Relaxed structures from a DFT study of these cases:
- Mo(CO)6 adsorbed on a full inhibitor layer of methanesulfonic acid (bound by MeSO3H + OH* → CH3SO3* + H2O; 3.4 per nm²), less one molecule per cell, on amorphous SiO2 with 4.1 OH per nm²
- the reaction Mo(CO)6 → Mo(CO)5* + CO at a full inhibitor layer of methanesulfonic acid (bound by MeSO3H + OH* → CH3SO3* + H2O; 3.4 per nm²), less one molecule per cell, on amorphous SiO2 with 4.1 OH per nm²
- the reaction [CH3O3S]* + Mo(CO)6 → [CH3O3S]Mo(CO)5* + CO at a full inhibitor layer of methanesulfonic acid (bound by MeSO3H + OH* → CH3SO3* + H2O; 3.4 per nm²), less one molecule per cell, on amorphous SiO2 with 4.1 OH per nm²
- the reaction [CH3O3S]* + Mo(CO)6 → [CH3O3S]Mo(CO)5* + CO at a full inhibitor layer of methanesulfonic acid (bound by MeSO3H + OH* → CH3SO3* + H2O; 3.4 per nm²) on amorphous SiO2 with 4.1 OH per nm²
- Mo(CO)6 adsorbed on a full inhibitor layer of methanesulfonic acid (bound by MeSO3H + OH* → CH3SO3* + H2O; 3.4 per nm²) on amorphous SiO2 with 4.1 OH per nm²
- the reaction Mo(CO)6 → Mo(CO)5* + CO at a full inhibitor layer of methanesulfonic acid (bound by MeSO3H + OH* → CH3SO3* + H2O; 3.4 per nm²) on amorphous SiO2 with 4.1 OH per nm²

They can include metastable forms and reference structures, such as a clean host or a free molecule. Learned potentials proposed many of the starting structures, and made any amorphous part.

A slab (C10H20MoO74S4Si29), relaxed in r2SCAN+rVV10 with the first 34 atoms held:
138
Lattice="12.0481 0 0 -0.1842 12.0409 0 0 0 27.5" pbc="T T F"
H 6.495 8.504 6
H 1.397 2.37 6.221
H 5.891 4.253 6.189
H 11.44 11.547 6.235
O 0.269 11.591 6.618
O 0.771 2.226 6.933
O 8.161 3.645 7.092
H 10.633 4.226 7.212
Si 6.606 3.958 7.436
Si 6.571 8.685 7.449
Si 0.771 0.764 7.654
O 7.192 10.182 7.743
H 2.94 4.14 7.884
Si 9.444 3.98 8.027
O 5.941 2.668 8.148
O 7.549 7.546 8.092
O 5.076 8.57 8.086
O 2.237 0.405 8.21
O 6.488 5.182 8.481
O 9.145 0.083 8.704
O 11.695 0.874 8.784
O 9.067 5.368 8.81
O 3.884 10.753 8.875
O 9.703 2.679 8.951
Si 7.654 6.183 8.968
Si 7.948 10.878 9
Si 3.326 0.06 9.347
Si 10.2 1.178 9.301
Si 4.285 9.267 9.312
O 8.806 9.659 9.647
O 2.968 8.441 9.835
O 6.863 11.426 10.101
O 5.329 9.28 10.562
O 2.308 11.819 10.685
Si 3.008 4.299 9.33
O 3.003 5.894 9.468
O 4.465 1.167 9.658
Si 5.353 2.517 9.655
O 4.377 3.75 9.987
O 1.801 3.598 10.155
O 7.326 6.432 10.529
Si 2.853 7.026 10.578
O 6.539 2.633 10.757
O 10.343 1.112 10.904
Si 9.198 9.472 11.22
O 1.417 6.807 11.302
O 11.729 3.307 11.549
O 10.692 9.966 11.516
O 4.134 7.032 11.587
Si 1.298 3.32 11.673
O 9.014 7.955 11.737
Si 7.099 11.484 11.713
O 9.031 3.185 11.752
Si 10.451 2.39 11.907
Si 4.973 8.403 11.92
Si 7.592 2.453 11.967
Si 7.677 7.073 11.964
Si 1.978 0.278 12.129
O 7.923 0.877 12.06
O 8.179 10.364 12.085
O 1.942 1.916 12.209
O 0.286 11.823 12.325
O 6.412 7.95 12.487
O 1.717 4.582 12.647
O 5.852 11.29 12.724
Si 1.189 6.128 12.758
Si 11.409 10.609 12.814
O 3.977 9.234 12.887
O 7.978 5.938 13.072
O 11.714 6.12 13.338
O 2.686 11.569 13.262
O 10.749 1.848 13.392
O 7.022 2.854 13.433
O 0.283 9.404 13.389
O 1.922 7.194 13.763
O 10.303 11.276 13.819
H 5.354 5.584 13.884
Si 3.358 10.271 13.97
Si 10.207 0.729 14.402
Si 1.132 8.492 14.419
Si 5.938 11.331 14.385
Si 8.587 5.607 14.525
O 9.22 4.13 14.553
O 3.687 2.597 14.693
O 6.156 0.831 14.832
O 8.695 1.118 14.769
Si 7.304 1.946 14.763
C 4.954 5.709 14.889
H 4.044 6.306 14.865
Si 11.319 6.467 14.887
O 7.191 10.503 14.944
O 4.532 10.762 14.932
O 9.729 6.679 14.973
O 2.329 9.452 14.973
C 2.823 2.074 15.192
H 7.032 9.569 15.166
O 6.386 7.859 15.271
H 9.589 3.892 15.434
H 4.773 4.748 15.368
O 0.05 7.792 15.408
O 11.85 5.155 15.749
O 7.412 5.684 15.677
O 11.055 0.902 15.806
S 6.129 6.575 15.868
O 7.156 2.911 16.077
O 0.019 10.84 16.07
H 9.262 10.639 16.312
H 0.69 2.76 16.769
S 11.268 11.772 16.817
O 10.204 3.905 17.029
O 2.72 6.055 17.138
S 11.436 4.648 17.206
O 5.788 6.491 17.248
C 9.706 11.065 17.212
C 2.789 7.198 17.27
O 5.118 2.639 17.413
S 6.533 2.451 17.495
C 0.679 3.521 17.545
C 4.837 9.413 17.493
H 1.616 4.068 17.603
Mo 2.801 9.193 17.572
H 9.065 11.841 17.627
O 5.955 9.6 17.651
O 7.074 1.161 17.804
H 9.901 10.284 17.945
C 2.765 11.238 17.9
O 12.006 0.377 17.96
O 2.984 0.314 18.125
O 11.436 5.755 18.102
C 0.841 9.041 18.099
H 6.857 4.649 18.236
H 8.323 3.624 18.446
H 0.431 3.059 18.499
C 7.241 3.675 18.532
O 11.842 8.937 18.553
C 3.131 8.861 19.45
H 6.914 3.426 19.541
O 3.327 8.659 20.567

A slab (C9H20MoO73S4Si29), relaxed in r2SCAN+rVV10 with the first 34 atoms held:
136
Lattice="12.0481 0 0 -0.1842 12.0409 0 0 0 27.5" pbc="T T F"
H 6.495 8.504 6
H 1.397 2.37 6.221
H 5.891 4.253 6.189
H 11.44 11.547 6.235
O 0.269 11.591 6.618
O 0.771 2.226 6.933
O 8.161 3.645 7.092
H 10.633 4.226 7.212
Si 6.606 3.958 7.436
Si 6.571 8.685 7.449
Si 0.771 0.764 7.654
O 7.192 10.182 7.743
H 2.94 4.14 7.884
Si 9.444 3.98 8.027
O 5.941 2.668 8.148
O 7.549 7.546 8.092
O 5.076 8.57 8.086
O 2.237 0.405 8.21
O 6.488 5.182 8.481
O 9.145 0.083 8.704
O 11.695 0.874 8.784
O 9.067 5.368 8.81
O 3.884 10.753 8.875
O 9.703 2.679 8.951
Si 7.654 6.183 8.968
Si 7.948 10.878 9
Si 3.326 0.06 9.347
Si 10.2 1.178 9.301
Si 4.285 9.267 9.312
O 8.806 9.659 9.647
O 2.968 8.441 9.835
O 6.863 11.426 10.101
O 5.329 9.28 10.562
O 2.308 11.819 10.685
Si 3.008 4.297 9.331
O 3.001 5.892 9.467
O 4.465 1.167 9.658
Si 5.354 2.517 9.654
O 4.378 3.75 9.987
O 1.804 3.594 10.161
O 7.327 6.431 10.529
Si 2.854 7.025 10.576
O 6.541 2.635 10.754
O 10.341 1.109 10.904
Si 9.198 9.471 11.219
O 1.416 6.811 11.296
O 10.695 9.964 11.508
O 11.733 3.297 11.555
O 4.136 7.029 11.584
Si 1.302 3.318 11.679
O 9.014 7.955 11.739
Si 7.099 11.483 11.713
O 9.034 3.183 11.751
Si 10.452 2.385 11.909
Si 4.973 8.401 11.919
Si 7.594 2.453 11.963
Si 7.677 7.072 11.964
Si 1.981 0.281 12.132
O 7.922 0.877 12.057
O 8.182 10.365 12.085
O 1.953 1.919 12.224
O 0.286 11.829 12.321
O 6.413 7.951 12.485
O 1.708 4.587 12.648
O 5.851 11.286 12.721
Si 1.179 6.133 12.75
Si 11.413 10.609 12.805
O 3.973 9.232 12.883
O 7.976 5.935 13.072
O 11.698 6.142 13.314
O 2.68 11.564 13.267
O 10.743 1.842 13.397
O 7.024 2.856 13.429
O 0.29 9.408 13.38
O 1.915 7.19 13.763
O 10.303 11.267 13.81
H 5.331 5.532 13.896
Si 3.354 10.266 13.969
Si 10.197 0.715 14.397
Si 1.128 8.491 14.415
Si 5.928 11.334 14.382
Si 8.579 5.601 14.526
O 9.216 4.126 14.557
O 6.138 0.838 14.818
O 8.681 1.096 14.757
Si 7.3 1.94 14.756
C 4.932 5.657 14.902
H 4.017 6.247 14.876
Si 11.311 6.47 14.87
O 7.178 10.503 14.947
O 4.529 10.754 14.93
O 9.721 6.672 14.977
O 2.327 9.445 14.974
H 7.007 9.572 15.17
O 6.335 7.835 15.258
H 9.603 3.887 15.43
H 4.761 4.699 15.393
O 0.037 7.796 15.399
O 11.869 5.153 15.699
O 7.399 5.676 15.673
O 11.033 0.881 15.809
S 6.102 6.551 15.866
O 7.187 2.894 16.079
O 0.003 10.825 16.064
H 9.242 10.609 16.286
H 0.767 2.732 16.481
S 11.242 11.745 16.814
O 10.284 3.841 16.993
S 11.531 4.564 17.143
O 5.036 2.905 17.245
O 2.723 6.069 17.172
O 5.776 6.473 17.249
C 9.681 11.025 17.192
C 0.793 3.418 17.325
C 2.795 7.211 17.303
S 6.403 2.533 17.443
H 1.73 3.965 17.385
C 4.842 9.416 17.494
Mo 2.804 9.213 17.567
H 9.035 11.792 17.618
O 5.963 9.588 17.652
O 6.744 1.189 17.801
C 2.757 11.27 17.794
O 2.958 0.362 17.922
H 9.878 10.237 17.917
O 11.967 0.342 17.968
O 11.594 5.61 18.106
C 0.846 9.048 18.093
H 0.594 2.868 18.243
H 6.948 4.678 18.211
H 8.265 3.481 18.499
C 7.194 3.666 18.525
O 11.846 8.929 18.543
H 6.784 3.463 19.514
C 3.123 8.945 19.459
O 3.317 8.773 20.581

A slab (C4H20O68S4Si29), relaxed in r2SCAN+rVV10 with the first 34 atoms held:
125
Lattice="12.0481 0 0 -0.1842 12.0409 0 0 0 27.5" pbc="T T F"
H 6.495 8.504 6
H 1.397 2.37 6.221
H 5.891 4.253 6.189
H 11.44 11.547 6.235
O 0.269 11.591 6.618
O 0.771 2.226 6.933
O 8.161 3.645 7.092
H 10.633 4.226 7.212
Si 6.606 3.958 7.436
Si 6.571 8.685 7.449
Si 0.771 0.764 7.654
O 7.192 10.182 7.743
H 2.94 4.14 7.884
Si 9.444 3.98 8.027
O 5.941 2.668 8.148
O 7.549 7.546 8.092
O 5.076 8.57 8.086
O 2.237 0.405 8.21
O 6.488 5.182 8.481
O 9.145 0.083 8.704
O 11.695 0.874 8.784
O 9.067 5.368 8.81
O 3.884 10.753 8.875
O 9.703 2.679 8.951
Si 7.654 6.183 8.968
Si 7.948 10.878 9
Si 3.326 0.06 9.347
Si 10.2 1.178 9.301
Si 4.285 9.267 9.312
O 8.806 9.659 9.647
O 2.968 8.441 9.835
O 6.863 11.426 10.101
O 5.329 9.28 10.562
O 2.308 11.819 10.685
Si 3.012 4.297 9.33
O 3.015 5.893 9.466
O 4.467 1.165 9.657
Si 5.356 2.514 9.656
O 4.38 3.747 9.99
O 1.804 3.6 10.158
O 7.332 6.433 10.531
Si 2.856 7.024 10.575
O 6.54 2.625 10.763
O 10.345 1.106 10.904
Si 9.197 9.475 11.216
O 1.41 6.801 11.28
O 11.727 3.297 11.547
O 10.684 10.002 11.485
O 4.134 7.031 11.588
Si 1.296 3.317 11.672
O 9.022 7.958 11.74
Si 7.097 11.479 11.717
O 9.033 3.179 11.759
Si 10.452 2.381 11.91
Si 4.974 8.404 11.918
Si 7.596 2.442 11.97
Si 7.681 7.078 11.964
Si 1.999 0.281 12.139
O 7.933 0.868 12.064
O 8.171 10.351 12.088
O 1.946 1.92 12.219
O 0.314 11.807 12.358
O 6.414 7.95 12.491
O 1.693 4.584 12.647
Si 1.165 6.13 12.737
O 5.862 11.295 12.742
Si 11.405 10.601 12.802
O 3.991 9.247 12.873
O 7.973 5.95 13.083
O 11.683 6.144 13.308
O 2.739 11.602 13.258
O 10.75 1.84 13.397
O 7.033 2.835 13.442
O 0.211 9.35 13.363
O 1.906 7.177 13.747
O 10.305 11.262 13.82
H 5.248 5.687 13.914
Si 3.365 10.275 13.967
Si 10.228 0.712 14.41
Si 1.123 8.492 14.39
Si 5.936 11.323 14.405
Si 8.568 5.628 14.541
O 9.192 4.149 14.574
O 8.721 1.113 14.804
Si 7.324 1.93 14.773
O 6.168 0.825 14.857
C 4.902 5.742 14.946
Si 11.309 6.489 14.863
O 2.295 9.469 14.883
O 4.543 10.73 14.946
H 3.974 6.31 15.001
O 9.72 6.69 14.991
O 7.2 10.512 14.978
H 7.045 9.569 15.149
O 6.33 7.901 15.333
H 9.594 3.89 15.432
H 4.783 4.749 15.379
O 0.066 7.784 15.409
O 11.853 5.156 15.691
O 7.383 5.724 15.688
O 11.124 0.87 15.786
S 6.094 6.606 15.911
O 7.18 2.915 16.079
O -0.001 10.764 16.202
H 0.915 2.826 16.497
H 9.245 10.737 16.504
S 11.32 11.8 16.872
O 10.341 3.746 16.965
S 11.528 4.559 17.125
C 0.871 3.516 17.336
O 5.765 6.501 17.293
O 5.151 2.722 17.434
H 1.763 4.136 17.406
C 9.735 11.203 17.359
S 6.561 2.497 17.503
H 9.141 12.033 17.738
O 7.071 1.202 17.839
O 0.063 0.475 17.946
O 11.503 5.608 18.089
H 9.915 10.465 18.14
H 6.947 4.698 18.216
H 0.706 2.956 18.255
H 8.395 3.64 18.409
C 7.315 3.718 18.514
H 7.003 3.486 19.531

A slab (C10H20MoO74S4Si29), relaxed in r2SCAN+rVV10 with the first 34 atoms held:
138
Lattice="12.0481 0 0 -0.1842 12.0409 0 0 0 27.5" pbc="T T F"
H 6.495 8.504 6
H 1.397 2.37 6.221
H 5.891 4.253 6.189
H 11.44 11.547 6.235
O 0.269 11.591 6.618
O 0.771 2.226 6.933
O 8.161 3.645 7.092
H 10.633 4.226 7.212
Si 6.606 3.958 7.436
Si 6.571 8.685 7.449
Si 0.771 0.764 7.654
O 7.192 10.182 7.743
H 2.94 4.14 7.884
Si 9.444 3.98 8.027
O 5.941 2.668 8.148
O 7.549 7.546 8.092
O 5.076 8.57 8.086
O 2.237 0.405 8.21
O 6.488 5.182 8.481
O 9.145 0.083 8.704
O 11.695 0.874 8.784
O 9.067 5.368 8.81
O 3.884 10.753 8.875
O 9.703 2.679 8.951
Si 7.654 6.183 8.968
Si 7.948 10.878 9
Si 3.326 0.06 9.347
Si 10.2 1.178 9.301
Si 4.285 9.267 9.312
O 8.806 9.659 9.647
O 2.968 8.441 9.835
O 6.863 11.426 10.101
O 5.329 9.28 10.562
O 2.308 11.819 10.685
Si 3.012 4.297 9.331
O 3.012 5.893 9.465
O 4.468 1.165 9.657
Si 5.358 2.513 9.659
O 4.381 3.747 9.99
O 1.803 3.6 10.158
O 7.33 6.438 10.527
Si 2.857 7.023 10.575
O 6.539 2.619 10.772
O 10.35 1.11 10.906
Si 9.201 9.475 11.214
O 1.414 6.8 11.287
O 10.685 10.014 11.472
O 11.729 3.301 11.556
O 4.141 7.027 11.582
Si 1.3 3.317 11.675
O 9.031 7.956 11.736
Si 7.099 11.474 11.719
O 9.031 3.173 11.774
Si 10.455 2.382 11.916
Si 4.98 8.399 11.915
Si 7.594 2.433 11.982
Si 7.686 7.081 11.958
Si 2.01 0.283 12.141
O 7.942 0.86 12.067
O 8.171 10.345 12.087
O 1.949 1.92 12.215
O 0.327 11.802 12.377
O 6.422 7.954 12.488
O 1.705 4.583 12.648
Si 1.173 6.127 12.744
Si 11.408 10.596 12.795
O 5.87 11.295 12.754
O 3.997 9.239 12.87
O 7.968 5.944 13.069
O 2.768 11.604 13.239
O 11.694 6.129 13.322
O 0.196 9.33 13.348
O 10.76 1.836 13.404
O 7.026 2.813 13.457
H 5.282 5.69 13.827
O 1.913 7.179 13.75
O 10.301 11.258 13.81
Si 3.376 10.276 13.954
Si 10.226 0.705 14.403
Si 1.122 8.493 14.382
Si 5.948 11.304 14.418
Si 8.56 5.637 14.531
O 9.188 4.161 14.564
O 8.735 1.121 14.823
Si 7.324 1.924 14.797
O 6.194 0.796 14.899
C 4.91 5.706 14.85
H 3.965 6.248 14.898
Si 11.298 6.5 14.866
O 2.281 9.492 14.856
O 4.551 10.71 14.949
O 9.707 6.712 14.963
O 7.209 10.478 14.981
H 4.805 4.698 15.249
H 7.041 9.536 15.15
O 6.265 7.891 15.332
H 9.581 3.876 15.417
O 0.065 7.789 15.405
O 3.127 1.293 15.748
O 11.806 5.176 15.736
O 7.372 5.738 15.672
O 11.132 0.816 15.798
S 6.049 6.576 15.872
O 7.163 2.924 16.089
O -0.058 10.661 16.12
H 9.19 10.752 16.554
C 2.91 0.763 16.743
S 11.31 11.709 16.813
O 10.355 3.638 16.924
H 1.058 3.142 17.035
S 11.343 4.669 17.166
O 5.678 6.429 17.239
C 9.75 11.166 17.394
S 6.801 2.443 17.586
O 5.379 2.368 17.679
C 0.765 3.919 17.74
O 2.383 8.934 17.734
H 9.215 12.009 17.829
O 0.144 0.334 17.893
O 7.606 1.29 17.863
H 1.532 4.682 17.852
O 10.969 5.788 17.968
C 2.248 10.05 17.955
H 9.95 10.395 18.138
H 6.814 4.702 18.213
H 8.449 3.944 18.306
C 7.386 3.821 18.498
Mo 2.208 12.013 18.556
H 0.513 3.479 18.703
C 4.072 11.727 19.056
O 5.172 11.547 19.346
C 2.649 1.816 19.364
H 7.203 3.571 19.543
O 2.917 2.812 19.87
C 10.747 2.015 20.037
O 10.195 1.082 20.339
C 1.562 11.383 20.39
O 1.213 11.056 21.43

A slab (C9H20MoO73S4Si29), relaxed in r2SCAN+rVV10 with the first 34 atoms held:
136
Lattice="12.0481 0 0 -0.1842 12.0409 0 0 0 27.5" pbc="T T F"
H 6.495 8.504 6
H 1.397 2.37 6.221
H 5.891 4.253 6.189
H 11.44 11.547 6.235
O 0.269 11.591 6.618
O 0.771 2.226 6.933
O 8.161 3.645 7.092
H 10.633 4.226 7.212
Si 6.606 3.958 7.436
Si 6.571 8.685 7.449
Si 0.771 0.764 7.654
O 7.192 10.182 7.743
H 2.94 4.14 7.884
Si 9.444 3.98 8.027
O 5.941 2.668 8.148
O 7.549 7.546 8.092
O 5.076 8.57 8.086
O 2.237 0.405 8.21
O 6.488 5.182 8.481
O 9.145 0.083 8.704
O 11.695 0.874 8.784
O 9.067 5.368 8.81
O 3.884 10.753 8.875
O 9.703 2.679 8.951
Si 7.654 6.183 8.968
Si 7.948 10.878 9
Si 3.326 0.06 9.347
Si 10.2 1.178 9.301
Si 4.285 9.267 9.312
O 8.806 9.659 9.647
O 2.968 8.441 9.835
O 6.863 11.426 10.101
O 5.329 9.28 10.562
O 2.308 11.819 10.685
Si 3.012 4.297 9.331
O 3.011 5.893 9.465
O 4.468 1.165 9.657
Si 5.358 2.513 9.658
O 4.382 3.747 9.99
O 1.804 3.6 10.158
O 7.331 6.437 10.528
Si 2.856 7.023 10.576
O 6.542 2.619 10.768
O 10.351 1.11 10.906
Si 9.201 9.476 11.214
O 1.414 6.799 11.288
O 10.684 10.017 11.475
O 11.732 3.301 11.559
O 4.141 7.026 11.581
Si 1.303 3.317 11.676
O 9.031 7.957 11.736
Si 7.099 11.475 11.719
O 9.034 3.173 11.771
Si 10.457 2.382 11.917
Si 4.98 8.399 11.915
Si 7.596 2.435 11.978
Si 7.687 7.081 11.959
Si 2.011 0.283 12.142
O 7.941 0.862 12.068
O 8.171 10.346 12.087
O 1.95 1.92 12.215
O 0.329 11.801 12.382
O 6.421 7.953 12.488
O 1.71 4.583 12.648
Si 1.177 6.126 12.747
Si 11.405 10.598 12.8
O 5.869 11.293 12.752
O 3.998 9.236 12.872
O 7.971 5.946 13.071
O 2.773 11.603 13.236
O 11.7 6.121 13.331
O 10.759 1.838 13.406
O 7.027 2.82 13.45
O 0.187 9.33 13.357
O 1.915 7.183 13.749
O 10.298 11.264 13.813
H 5.256 5.712 13.869
Si 3.377 10.277 13.954
Si 10.222 0.709 14.407
Si 1.121 8.494 14.384
Si 5.948 11.31 14.416
Si 8.563 5.639 14.533
O 9.189 4.161 14.565
O 8.732 1.13 14.825
Si 7.319 1.931 14.79
O 6.186 0.805 14.887
C 4.903 5.743 14.899
Si 11.303 6.496 14.873
O 2.277 9.498 14.855
O 4.554 10.71 14.948
H 3.968 6.3 14.96
O 9.712 6.71 14.966
O 7.215 10.497 14.983
H 7.058 9.554 15.153
H 4.789 4.739 15.308
O 6.306 7.907 15.332
H 9.574 3.877 15.422
O 0.072 7.784 15.411
O 3.097 1.283 15.717
O 7.377 5.738 15.676
O 11.129 0.824 15.803
O 11.806 5.173 15.751
S 6.074 6.603 15.892
O 7.151 2.934 16.079
O -0.117 10.647 16.157
H 9.13 10.838 16.613
C 2.893 0.748 16.713
S 11.287 11.726 16.837
O 10.333 3.66 16.946
H 1.027 3.119 17.062
S 11.334 4.678 17.181
O 5.726 6.477 17.266
C 9.717 11.239 17.442
O 5.311 2.429 17.623
S 6.737 2.452 17.562
O 2.351 8.912 17.716
O 7.492 1.267 17.844
C 0.743 3.905 17.76
H 9.401 0.061 17.876
O 0.146 0.351 17.901
H 1.523 4.655 17.873
C 2.232 10.031 17.931
O 10.978 5.805 17.981
H 6.816 4.702 18.216
H 9.901 10.467 18.188
H 8.421 3.886 18.331
C 7.351 3.799 18.502
Mo 2.216 11.995 18.531
H 0.49 3.472 18.727
C 4.086 11.689 18.997
C 2.675 1.793 19.342
O 5.187 11.493 19.277
H 7.14 3.544 19.54
O 2.943 2.788 19.851
C 1.607 11.356 20.374
O 1.294 11.018 21.422
